Relaxed structures from a DFT study of an O vacancy near the interface of Al2O3 on Al0.25Ga0.75N(0001)

They can include metastable forms and reference structures, such as a clean host or a free molecule. Learned potentials proposed many of the starting structures, and made any amorphous part.

A periodic cell (Al71Ga56H4N75O78, charge -1, net moment 1 μB), relaxed in r2SCAN:
284
Lattice="11.4785 0 0 -0.4415 11.47 0 -0.3357 -0.4538 23.5157" pbc="T T T"
N 3.493 0.88 0.008
N 5.573 3.175 0.021
N 8.72 2.395 0.144
N 2.526 3.997 0.118
N 10.948 4.794 0.113
N 7.84 5.492 0.054
N 0.799 10.088 0.055
N 0.355 1.681 0.189
N 4.707 6.288 0.195
N 6.916 8.592 0.176
N 3.947 9.325 0.25
N 6.534 0.162 0.31
N 1.735 7.079 0.271
N 10.038 7.843 0.32
N 9.111 10.92 0.325
Al 5.172 1.455 0.726
Ga 2.179 2.174 0.726
Ga 7.347 3.717 0.689
Ga 10.474 3.002 0.751
Ga 4.318 4.462 0.768
Ga 1.219 5.254 0.809
Ga 9.568 5.999 0.812
Ga 6.536 6.761 0.78
Al 3.484 7.57 0.846
Ga 2.562 10.621 0.763
Ga 10.956 11.339 0.807
Al 8.28 0.718 0.881
Ga 0.354 8.35 0.852
Ga 8.663 9.09 0.901
Al 5.663 9.835 0.859
N 5.17 1.392 2.667
N 2.153 2.166 2.698
N 10.514 2.968 2.7
N 7.394 3.725 2.68
N 4.315 4.489 2.722
N 6.52 6.798 2.731
N 3.397 7.558 2.73
N 5.659 9.892 2.743
N 2.551 10.668 2.72
N 10.947 11.37 2.747
N 8.236 0.683 2.756
N 1.238 5.305 2.756
N 9.609 6.013 2.76
N 0.394 8.305 2.79
N 8.722 9.09 2.813
Al 6.501 0.182 3.341
Al 3.443 0.931 3.338
Ga 5.637 3.193 3.324
Ga 2.547 3.975 3.346
Ga 0.364 1.698 3.356
Ga 8.734 2.475 3.355
Ga 10.948 4.745 3.381
Ga 7.829 5.501 3.36
Ga 4.751 6.281 3.356
Al 1.683 7.044 3.377
Ga 10.068 7.806 3.385
Ga 6.951 8.578 3.408
Ga 3.869 9.362 3.351
Ga 0.807 10.114 3.398
Ga 9.162 10.891 3.394
N 6.525 0.176 5.241
N 3.41 0.894 5.254
N 0.316 1.722 5.314
N 8.788 2.476 5.312
N 5.65 3.213 5.281
N 2.55 3.977 5.297
N 10.932 4.704 5.337
N 7.814 5.544 5.31
N 4.801 6.315 5.313
N 1.671 7.035 5.273
N 10.039 7.84 5.333
N 3.845 9.385 5.302
N 0.832 10.127 5.344
N 9.175 10.837 5.346
N 6.994 8.56 5.358
Ga 8.289 0.681 5.927
Ga 5.181 1.429 5.905
Ga 2.103 2.193 5.945
Al 10.508 2.959 5.949
Ga 7.421 3.734 5.922
Ga 4.325 4.506 5.895
Ga 9.611 6.024 5.921
Al 6.537 6.804 5.915
Ga 3.433 7.579 5.922
Ga 0.353 8.325 5.94
Al 8.74 9.085 5.934
Ga 5.638 9.866 5.92
Al 2.557 10.631 5.926
Ga -0.085 -0.082 5.962
Ga 1.226 5.254 5.954
N 4.28 4.496 7.839
N 6.548 6.807 7.801
N 8.761 9.1 7.828
N 2.58 10.607 7.827
N -0.047 -0.049 7.923
N 8.292 0.708 7.888
N 5.17 1.447 7.859
N 2.068 2.231 7.928
N 10.503 2.905 7.857
N 7.451 3.702 7.875
N 1.262 5.227 7.928
N 9.63 6.014 7.856
N 3.443 7.624 7.878
N 0.361 8.315 7.888
N 5.595 9.874 7.873
Ga 5.642 3.239 8.442
Ga 4.774 6.3 8.417
Ga 6.976 8.613 8.444
Ga 6.512 0.193 8.505
Ga 3.405 0.923 8.51
Al 0.337 1.697 8.535
Al 8.759 2.451 8.463
Al 2.58 3.975 8.482
Ga 10.91 4.727 8.526
Ga 7.866 5.527 8.486
Ga 1.688 7.049 8.513
Ga 10.068 7.786 8.515
Al 3.866 9.378 8.476
Ga 0.819 10.094 8.534
Ga 9.203 10.886 8.496
N 4.786 6.283 10.339
N 8.786 2.468 10.351
N 5.618 3.269 10.385
N 2.667 3.986 10.398
N 7.835 5.535 10.425
N 10.077 7.774 10.443
N 6.956 8.689 10.388
N 3.87 9.416 10.38
N 9.224 10.893 10.449
N 6.473 0.201 10.476
N 3.382 0.89 10.487
N 0.313 1.69 10.487
N 10.89 4.695 10.474
N 1.706 7.025 10.5
N 0.871 10.051 10.507
Ga 7.424 3.728 10.912
Ga 1.224 5.192 10.894
Ga 5.136 1.516 11.03
Ga 2.096 2.232 11.045
Al 10.468 2.95 11.032
Al 4.395 4.566 10.978
Ga 6.536 6.85 10.953
Ga 3.507 7.593 10.974
Ga 8.778 9.103 10.979
Al 5.618 9.899 10.98
Ga 8.294 0.691 11.059
Ga 0.341 8.253 11.125
Al 2.569 10.603 11.118
Ga -0.041 -0.165 11.153
Ga 9.522 6.043 11.415
H 8.317 0.722 12.596
O 4.743 4.763 12.745
O 1.147 4.972 12.74
O 5.395 9.854 12.73
O 7.35 3.388 12.764
O 6.675 7.267 12.751
O 3.914 7.461 12.779
O 9.105 8.996 12.826
O 4.748 2.032 12.861
O 10.418 2.944 12.876
O 2.635 10.795 12.927
O 1.881 2.401 12.984
O -0.205 10.777 12.978
O 0.239 7.905 13.074
Al 5.696 3.401 13.614
Al 0.529 3.515 13.646
Al 8.214 7.676 13.557
Al 8.776 2.831 13.729
Al 5.359 8.238 13.692
Al 3.972 6.011 13.805
Al 0.788 6.363 13.779
Al 4.22 10.674 13.807
Al 10.639 9.278 13.883
Al 3.332 2.184 13.983
Al 1.614 -0.257 14.191
O 8.675 1.27 14.631
O -0.426 5.367 14.616
O 2.38 6.182 14.644
O 5.521 0.372 14.814
O 4.122 3.577 14.842
O 6.971 8.542 14.758
O 5.11 6.736 14.918
O 4.27 9.266 14.862
O 0.417 0.825 15.043
O 3.059 0.751 15.033
Al 9.291 5.662 14.991
O 9.498 7.501 14.95
O 6.638 2.886 15.093
O 8.983 3.919 15.063
O 0.762 9.701 15.12
O 9.494 10.169 15.114
Al 10.156 0.437 15.259
Al 7.022 1.068 15.425
O 0.867 3.363 15.391
O 7.49 5.795 15.608
Al 8.007 9.533 15.839
Al 6.5 7.218 16.018
Al 7.435 4.073 16.219
Al -0.076 4.726 16.324
Al 4.484 0.755 16.352
Al 2.345 6.365 16.412
O 7.268 10.999 16.4
Al 0.553 1.922 16.546
Al 4.324 3.87 16.588
Al 4.029 9.025 16.552
O 2.503 8.112 16.72
O 10.306 1.264 16.784
O 9.745 5.681 16.84
Al 0.988 9.136 16.763
O 0.733 6.146 16.881
O 6.139 1.319 17.032
Al 9.632 7.466 16.963
O 7.984 8.167 16.985
O 3.812 2.274 17.144
O 5.304 7.935 17.221
O 5.902 4.382 17.263
O 3.254 5.132 17.284
O 10.8 8.775 17.282
O 3.94 10.656 17.287
O -0.209 3.4 17.537
O 8.479 3.684 17.672
Al 7.157 0.277 17.926
Al 9.607 2.371 17.947
O 1.497 1.313 17.98
O 1.557 9.81 18.358
O 8.478 1.099 18.645
Al 9.063 5.222 18.573
Al 3.284 2.24 18.833
O 9.714 7.117 18.861
Al 5.058 7.575 18.947
Al 10.278 9.217 18.975
Al 1.518 -0.079 19.098
Al 5.874 4.535 19.087
O 5.894 10.693 19.079
O 2.099 3.591 19.191
Al 2.91 5.223 19.242
O 3.732 8.726 19.244
O 8.673 10.015 19.184
Al 4.076 10.565 19.212
O -0.639 10.925 19.177
Al 0.273 3.36 19.33
O 4.635 5.912 19.301
O 1.678 6.562 19.354
O 3.394 0.522 19.457
O 10.549 2.06 19.475
O 4.782 3.174 19.546
O 10.641 4.842 19.471
Al 1.937 8.367 19.52
Al 9.837 0.388 19.562
O 7.521 5.117 19.574
Al -0.188 6.569 19.689
Al 7.105 9.593 19.715
O 6.493 8 19.794
O 0.113 8.423 19.939
O 1.576 -0.348 21.011
O 6.71 1.99 21.207
O 0.538 3.528 21.206
O 3.031 5.032 21.166
O 3.974 10.523 21.179
O 9.281 0.518 21.282
O 2.041 8.586 21.336
O 3.382 2.195 21.416
Al 5.219 2.838 21.438
O 5.784 4.674 21.401
O 10.806 6.279 21.446
O 8.93 3.762 21.461
Al 7.584 5.043 21.525
O 7.23 9.669 21.483
Al 3.172 0.37 21.556
O 8.012 6.84 21.594
O 4.811 7.554 21.579
O 10.012 9.193 21.603
Al 0.467 9.517 21.632
Al 10.586 4.458 21.727
Al 8.326 2.032 21.769
Al 2.226 3.551 21.76
Al 4.455 5.807 21.849
Al 6.616 7.986 21.755
Al 3.662 8.917 21.906
Al 9.621 7.455 22.013
Al 8.739 10.39 22.028
H 0.015 1.203 22.682
H 6.227 -0.309 22.8
H 1.365 6.645 22.765

A periodic cell (Al71Ga56H4N75O78, charge +2), relaxed in r2SCAN:
284
Lattice="11.4785 0 0 -0.4415 11.47 0 -0.3357 -0.4538 23.5157" pbc="T T T"
N 3.506 0.893 0.019
N 5.589 3.183 0.034
N 2.534 4.003 0.123
N 10.954 4.789 0.147
N 7.847 5.492 0.065
N 0.81 10.085 0.056
N 0.361 1.682 0.197
N 8.725 2.401 0.159
N 4.716 6.291 0.203
N 6.929 8.59 0.187
N 6.544 0.165 0.317
N 1.739 7.078 0.278
N 10.046 7.839 0.318
N 3.963 9.331 0.26
N 9.123 10.915 0.336
Al 5.185 1.459 0.731
Ga 2.186 2.177 0.721
Ga 7.355 3.719 0.699
Ga 10.478 2.994 0.765
Ga 4.328 4.463 0.768
Ga 1.229 5.254 0.819
Ga 9.57 6.002 0.821
Ga 6.544 6.764 0.783
Al 3.49 7.577 0.843
Ga 0.358 8.35 0.848
Ga 2.575 10.625 0.755
Ga 10.965 11.335 0.802
Al 8.289 0.716 0.881
Ga 8.674 9.086 0.901
Al 5.677 9.837 0.865
N 5.172 1.389 2.673
N 2.151 2.161 2.695
N 10.512 2.96 2.716
N 7.396 3.722 2.695
N 4.314 4.483 2.724
N 6.521 6.79 2.739
N 3.397 7.554 2.729
N 5.661 9.888 2.749
N 2.551 10.664 2.715
N 10.947 11.364 2.744
N 8.238 0.677 2.759
N 1.237 5.294 2.766
N 9.606 6.007 2.773
N 0.389 8.3 2.79
N 8.723 9.082 2.82
Al 6.501 0.178 3.339
Al 3.442 0.925 3.329
Ga 0.366 1.686 3.348
Ga 5.635 3.186 3.319
Ga 2.548 3.963 3.334
Ga 4.748 6.276 3.345
Ga 3.867 9.359 3.338
Ga 8.729 2.464 3.353
Ga 10.945 4.737 3.379
Ga 7.827 5.496 3.363
Al 1.682 7.039 3.362
Ga 10.066 7.8 3.38
Ga 6.947 8.573 3.4
Ga 0.807 10.112 3.384
Ga 9.162 10.887 3.383
N 6.514 0.167 5.242
N 3.4 0.886 5.25
N 0.308 1.702 5.309
N 8.771 2.459 5.316
N 5.64 3.201 5.28
N 2.542 3.956 5.289
N 7.804 5.533 5.33
N 4.787 6.3 5.308
N 1.662 7.024 5.258
N 10.026 7.825 5.343
N 3.831 9.377 5.292
N 0.818 10.121 5.332
N 9.164 10.83 5.338
N 10.918 4.69 5.352
N 6.976 8.55 5.354
Ga 8.276 0.662 5.923
Ga 5.168 1.416 5.894
Ga 2.09 2.174 5.935
Al 10.495 2.928 5.926
Ga 7.406 3.713 5.907
Ga 4.314 4.491 5.878
Ga 1.23 5.242 5.913
Ga 9.6 6.013 5.914
Al 6.516 6.799 5.899
Ga 3.422 7.572 5.895
Ga 0.352 8.32 5.901
Al 8.717 9.083 5.907
Ga 5.62 9.858 5.903
Al 2.544 10.622 5.911
Ga 11.377 -0.099 5.954
N 10.484 2.86 7.843
N 4.263 4.474 7.826
N 6.512 6.801 7.801
N 8.725 9.097 7.807
N 2.556 10.592 7.815
N -0.082 -0.08 7.926
N 8.271 0.684 7.893
N 5.151 1.429 7.851
N 2.042 2.204 7.925
N 7.428 3.68 7.879
N 1.263 5.205 7.891
N 9.613 5.995 7.906
N 3.416 7.606 7.851
N 0.356 8.307 7.85
N 5.566 9.861 7.858
Ga 5.611 3.213 8.433
Ga 10.951 4.653 8.4
Ga 7.792 5.503 8.412
Ga 4.726 6.282 8.39
Ga 10.063 7.841 8.411
Ga 6.942 8.62 8.43
Ga 6.485 0.172 8.498
Ga 3.388 0.901 8.495
Al 0.318 1.653 8.537
Al 8.735 2.421 8.46
Al 2.568 3.944 8.461
Ga 1.666 7.032 8.474
Al 3.837 9.358 8.455
Ga 0.802 10.081 8.517
Ga 9.171 10.865 8.514
N 4.731 6.261 10.315
N 8.753 2.438 10.355
N 5.593 3.258 10.381
N 2.639 3.953 10.382
N 10.91 4.625 10.401
N 1.66 6.995 10.448
N 10.076 7.796 10.382
N 6.91 8.699 10.376
N 3.817 9.38 10.354
N 6.434 0.184 10.466
N 3.359 0.866 10.471
N 0.273 1.643 10.506
N 7.798 5.543 10.451
N 0.829 10.021 10.485
N 9.17 10.828 10.485
Ga 9.624 5.992 10.607
Ga 7.391 3.689 10.908
Ga 1.244 5.177 10.888
Ga 6.439 6.886 10.908
Ga 5.107 1.493 11.025
Ga 2.07 2.192 11.033
Al 10.43 2.889 11.045
Al 4.361 4.546 10.97
Ga 3.446 7.57 10.956
Ga 8.713 9.043 11.033
Al 5.532 9.902 11.007
Ga 8.242 0.648 11.082
Ga 0.35 8.241 11.141
Al 2.524 10.579 11.094
Ga -0.537 11.23 11.181
H 8.24 0.671 12.623
O 4.706 4.763 12.731
O 1.095 4.96 12.725
O 6.333 7.422 12.666
O 5.132 9.953 12.73
O 7.33 3.447 12.76
O 3.678 7.434 12.793
O 4.731 1.998 12.865
O 10.353 2.998 12.888
O 9.001 8.582 12.858
O 2.462 10.787 12.885
O 1.869 2.399 12.954
O 0.195 7.792 13.011
O -0.358 10.586 12.97
Al 5.663 3.394 13.597
Al 0.517 3.483 13.615
Al 7.706 7.753 13.649
Al 5.027 8.359 13.678
Al 8.714 2.922 13.792
Al 3.912 5.986 13.818
Al 0.76 6.324 13.818
Al 4.01 10.835 13.897
Al 3.3 2.175 13.984
Al 10.543 9.012 14.033
Al 1.045 11.053 14.098
O 11 5.237 14.607
O 8.714 1.343 14.652
O 2.324 6.121 14.7
O 4.121 3.588 14.819
O 7.678 6.409 14.813
O 6.747 8.811 14.76
O 5.585 0.329 14.874
O 5.038 6.793 14.908
O 4.021 9.337 14.874
O 3.179 0.662 14.953
O 0.437 0.773 14.974
O 6.634 2.835 15.047
O 9.388 10.164 15.036
O 8.794 4.094 15.105
Al 9.342 5.824 15.131
O 0.707 9.622 15.13
Al 10.168 0.406 15.217
O 10.009 7.578 15.151
O 0.948 3.277 15.346
Al 7.067 1.034 15.433
Al 6.462 7.354 15.928
Al 7.932 9.624 15.855
Al 7.448 3.788 16.331
Al 0.062 4.591 16.261
Al 4.557 0.781 16.372
Al 0.598 1.828 16.524
Al 2.282 6.374 16.468
O 7.311 11.093 16.474
Al 4.338 3.913 16.562
Al 3.958 9.066 16.59
O 10.359 1.201 16.766
O 2.446 8.107 16.779
Al 0.955 9.182 16.812
O 9.421 5.8 16.916
O 0.646 6.076 16.876
O 7.962 8.177 16.87
Al 9.679 7.579 17.02
O 6.221 1.435 17.057
O 3.848 2.302 17.105
O 5.985 4.494 17.16
O 5.29 7.993 17.186
O 3.254 5.139 17.276
O 3.981 10.706 17.318
O 10.792 8.912 17.391
O -0.185 3.353 17.496
O 8.525 3.591 17.719
O 1.559 1.267 17.934
Al 7.189 0.367 17.997
Al 9.7 2.314 17.963
O 1.602 9.84 18.384
Al 9.048 5.215 18.586
O 8.546 1.119 18.705
Al 3.296 2.254 18.797
O 9.759 7.231 18.919
Al 5.089 7.616 18.919
Al 1.546 -0.071 19.134
Al 5.884 4.589 19.083
Al 10.281 9.217 19.105
O 5.914 10.763 19.113
O 2.109 3.596 19.17
Al 2.939 5.23 19.247
O 3.768 8.76 19.237
O 8.683 10.051 19.232
Al 4.101 10.603 19.239
Al 0.292 3.408 19.335
O 4.66 5.949 19.257
O 1.703 6.574 19.321
O -0.601 10.927 19.286
O 10.661 4.88 19.393
O 3.422 0.565 19.483
O 10.644 2.052 19.485
O 4.793 3.224 19.482
Al 1.981 8.381 19.531
Al 9.882 0.392 19.626
O 7.529 5.122 19.567
Al -0.163 6.59 19.698
Al 7.107 9.644 19.746
O 6.519 8.039 19.776
O 0.181 8.438 20
O 1.631 -0.339 21.044
O 6.723 2.022 21.198
O 0.558 3.588 21.204
O 3.057 5.051 21.154
O 4.011 10.546 21.194
O 9.304 0.538 21.328
O 3.424 2.234 21.428
Al 5.234 2.863 21.441
O 5.79 4.692 21.391
O 10.808 6.263 21.445
O 2.1 8.583 21.351
O 8.953 3.774 21.464
Al 7.594 5.044 21.538
O 7.224 9.686 21.512
Al 3.211 0.397 21.567
O 8.016 6.837 21.594
O 4.842 7.563 21.582
O 10.01 9.188 21.584
Al 0.518 9.516 21.632
Al 8.334 2.045 21.782
Al 2.247 3.575 21.764
Al 10.6 4.463 21.778
Al 6.634 7.994 21.756
Al 4.47 5.826 21.861
Al 3.705 8.936 21.917
Al 9.629 7.452 22.005
Al 8.748 10.39 22.038
H 0.012 1.203 22.691
H 6.235 -0.311 22.807
H 1.371 6.643 22.773

A periodic cell (Al71Ga56H4N75O78), relaxed in r2SCAN:
284
Lattice="11.4785 0 0 -0.4415 11.47 0 -0.3357 -0.4538 23.5157" pbc="T T T"
N 3.484 0.883 0.012
N 5.567 3.176 0.029
N 8.715 2.397 0.146
N 2.52 3.999 0.118
N 10.941 4.794 0.11
N 7.834 5.493 0.058
N 0.793 10.09 0.057
N 0.348 1.681 0.19
N 4.702 6.289 0.196
N 6.911 8.592 0.176
N 3.939 9.327 0.247
N 6.528 0.163 0.308
N 1.727 7.08 0.27
N 10.032 7.843 0.32
N 9.105 10.92 0.324
Al 5.166 1.456 0.724
Ga 2.173 2.177 0.722
Ga 10.468 3.004 0.747
Ga 7.341 3.717 0.685
Ga 4.313 4.463 0.765
Ga 1.212 5.254 0.803
Ga 9.562 5.999 0.807
Ga 6.53 6.763 0.776
Al 3.478 7.572 0.842
Ga 0.346 8.351 0.848
Ga 2.557 10.621 0.759
Ga 10.948 11.339 0.803
Al 8.275 0.718 0.877
Ga 8.657 9.091 0.896
Al 5.656 9.836 0.855
N 5.164 1.393 2.666
N 2.147 2.168 2.694
N 10.508 2.969 2.697
N 7.39 3.726 2.679
N 4.309 4.49 2.721
N 6.515 6.798 2.728
N 3.391 7.559 2.727
N 5.653 9.892 2.74
N 2.545 10.668 2.717
N 10.941 11.371 2.744
N 8.232 0.682 2.753
N 1.233 5.304 2.752
N 9.604 6.013 2.756
N 0.387 8.306 2.786
N 8.717 9.09 2.81
Al 6.495 0.183 3.337
Al 3.437 0.932 3.333
Ga 8.728 2.475 3.349
Ga 5.632 3.193 3.318
Ga 2.541 3.976 3.34
Ga 3.863 9.363 3.346
Ga 0.359 1.698 3.35
Ga 10.944 4.746 3.375
Ga 7.824 5.502 3.354
Ga 4.746 6.283 3.351
Al 1.677 7.045 3.372
Ga 10.062 7.806 3.378
Ga 6.944 8.579 3.402
Ga 0.801 10.114 3.393
Ga 9.156 10.891 3.389
N 6.518 0.178 5.236
N 3.404 0.897 5.249
N 0.311 1.723 5.306
N 8.781 2.477 5.304
N 5.643 3.215 5.274
N 2.543 3.977 5.291
N 10.927 4.706 5.33
N 7.809 5.545 5.302
N 4.795 6.315 5.306
N 1.665 7.036 5.267
N 10.034 7.84 5.325
N 3.839 9.386 5.296
N 0.825 10.127 5.337
N 9.17 10.84 5.339
N 6.987 8.562 5.35
Ga 8.283 0.682 5.921
Ga 5.175 1.43 5.899
Ga 2.097 2.193 5.94
Al 10.502 2.961 5.942
Ga 7.416 3.736 5.915
Ga 4.319 4.507 5.889
Ga 1.22 5.256 5.948
Ga 9.606 6.025 5.915
Al 6.532 6.805 5.907
Ga 3.427 7.58 5.915
Ga 0.347 8.325 5.934
Al 8.734 9.086 5.927
Ga 5.633 9.867 5.914
Al 2.551 10.632 5.921
Ga 11.388 -0.081 5.956
N 5.165 1.448 7.85
N 10.499 2.906 7.847
N 4.275 4.497 7.83
N 9.625 6.014 7.847
N 6.543 6.808 7.792
N 8.756 9.1 7.819
N 2.574 10.609 7.821
N -0.053 -0.049 7.914
N 8.287 0.708 7.879
N 2.063 2.232 7.918
N 7.445 3.702 7.864
N 1.256 5.229 7.917
N 3.438 7.624 7.868
N 0.357 8.316 7.878
N 5.59 9.875 7.864
Ga 5.638 3.24 8.436
Ga 4.77 6.302 8.411
Ga 6.971 8.614 8.438
Ga 6.506 0.194 8.498
Ga 3.4 0.924 8.504
Al 0.332 1.697 8.529
Al 8.754 2.452 8.456
Al 2.575 3.976 8.476
Ga 10.905 4.727 8.519
Ga 7.861 5.528 8.48
Ga 1.683 7.05 8.505
Ga 10.063 7.787 8.508
Al 3.86 9.379 8.47
Ga 0.814 10.094 8.529
Ga 9.197 10.885 8.491
N 8.78 2.469 10.342
N 4.781 6.285 10.331
N 5.613 3.271 10.375
N 2.661 3.988 10.389
N 7.828 5.536 10.415
N 10.073 7.776 10.433
N 6.951 8.691 10.379
N 3.864 9.417 10.371
N 9.218 10.895 10.441
N 6.465 0.204 10.465
N 3.375 0.893 10.477
N 0.309 1.69 10.478
N 10.888 4.693 10.461
N 1.701 7.027 10.488
N 0.865 10.052 10.497
Ga 7.42 3.73 10.908
Ga 1.218 5.195 10.888
Ga 6.532 6.851 10.949
Ga 5.13 1.519 11.022
Ga 2.09 2.236 11.043
Al 10.464 2.95 11.026
Al 4.391 4.567 10.972
Ga 3.503 7.595 10.968
Ga 8.774 9.104 10.973
Al 5.612 9.9 10.975
Ga -0.047 -0.164 11.147
Ga 8.286 0.693 11.053
Ga 0.335 8.253 11.118
Al 2.564 10.605 11.11
Ga 9.518 6.043 11.412
H 8.302 0.719 12.59
O 4.739 4.764 12.736
O 1.143 4.978 12.731
O 6.673 7.271 12.745
O 5.387 9.857 12.722
O 7.344 3.385 12.755
O 3.91 7.461 12.77
O 9.105 8.999 12.816
O 4.741 2.034 12.85
O 10.412 2.947 12.868
O 2.63 10.799 12.917
O 1.872 2.407 12.976
O -0.208 10.784 12.968
O 0.239 7.909 13.061
Al 5.691 3.401 13.608
Al 0.518 3.528 13.646
Al 8.209 7.686 13.554
Al 8.77 2.831 13.725
Al 5.353 8.241 13.687
Al 3.968 6.012 13.799
Al 0.783 6.367 13.774
Al 4.213 10.677 13.801
Al 10.639 9.285 13.876
Al 3.324 2.187 13.976
Al 1.609 -0.254 14.187
O 8.672 1.27 14.624
O 11.05 5.357 14.606
O 2.376 6.185 14.637
O 5.517 0.373 14.807
O 4.116 3.579 14.833
O 6.967 8.546 14.752
O 5.106 6.739 14.911
O 9.492 7.492 14.936
O 4.263 9.269 14.854
O 0.413 0.824 15.043
O 3.055 0.751 15.023
Al 9.287 5.658 14.995
O 6.633 2.887 15.085
O 8.977 3.917 15.06
O 0.756 9.7 15.112
O 9.49 10.168 15.108
Al 10.151 0.437 15.259
Al 7.019 1.068 15.419
O 0.865 3.363 15.389
O 7.486 5.795 15.604
Al 8.002 9.536 15.836
Al 6.495 7.219 16.012
Al 7.428 4.073 16.214
Al 4.481 0.757 16.345
Al -0.076 4.727 16.322
Al 2.343 6.37 16.405
O 7.266 11.002 16.398
Al 0.549 1.924 16.544
Al 4.025 9.029 16.545
Al 4.315 3.872 16.58
O 2.5 8.116 16.717
O 10.302 1.267 16.784
O 9.744 5.68 16.837
Al 0.983 9.136 16.757
O 0.727 6.155 16.867
O 6.134 1.322 17.026
Al 9.629 7.465 16.961
O 7.982 8.169 16.979
O 3.805 2.276 17.135
O 5.299 7.938 17.217
O 5.893 4.384 17.256
O 3.245 5.133 17.282
O 10.794 8.776 17.279
O 3.933 10.659 17.284
O -0.212 3.405 17.538
O 8.472 3.687 17.671
Al 7.151 0.28 17.923
Al 9.599 2.373 17.946
O 1.496 1.321 17.984
O 1.549 9.81 18.355
O 8.471 1.101 18.646
Al 9.057 5.222 18.572
Al 3.269 2.238 18.82
O 9.708 7.111 18.858
Al 5.051 7.576 18.941
Al 10.275 9.225 18.967
Al 1.513 -0.078 19.097
Al 5.866 4.534 19.076
O 5.888 10.695 19.076
O 2.093 3.592 19.197
Al 2.903 5.225 19.238
O 3.725 8.727 19.249
O 8.67 10.015 19.193
Al 4.07 10.567 19.207
O -0.644 10.931 19.177
Al 0.267 3.359 19.329
O 4.628 5.913 19.302
O 1.667 6.563 19.351
O 3.386 0.524 19.461
O 10.541 2.063 19.476
O 4.774 3.174 19.544
O 10.632 4.839 19.482
Al 1.928 8.368 19.517
Al 9.831 0.391 19.562
O 7.511 5.115 19.575
Al -0.196 6.571 19.69
Al 7.098 9.595 19.713
O 6.485 8.002 19.795
O 0.102 8.427 19.939
O 1.568 -0.346 21.014
O 6.7 1.987 21.215
O 0.532 3.522 21.21
O 3.021 5.037 21.169
O 3.968 10.525 21.182
O 9.278 0.521 21.285
O 2.032 8.586 21.337
O 3.38 2.197 21.425
Al 5.21 2.84 21.429
O 5.776 4.674 21.409
O 10.801 6.282 21.449
O 8.921 3.763 21.464
Al 7.575 5.042 21.519
O 7.221 9.671 21.483
Al 3.167 0.371 21.551
O 8.005 6.839 21.596
O 4.805 7.554 21.585
O 10.007 9.194 21.611
Al 0.459 9.518 21.629
Al 10.579 4.458 21.716
Al 6.609 7.987 21.749
Al 8.319 2.033 21.767
Al 2.222 3.552 21.755
Al 4.449 5.808 21.846
Al 3.654 8.918 21.9
Al 9.614 7.456 22.011
Al 8.731 10.39 22.024
H 0.009 1.204 22.684
H 6.221 -0.307 22.798
H 1.356 6.647 22.765
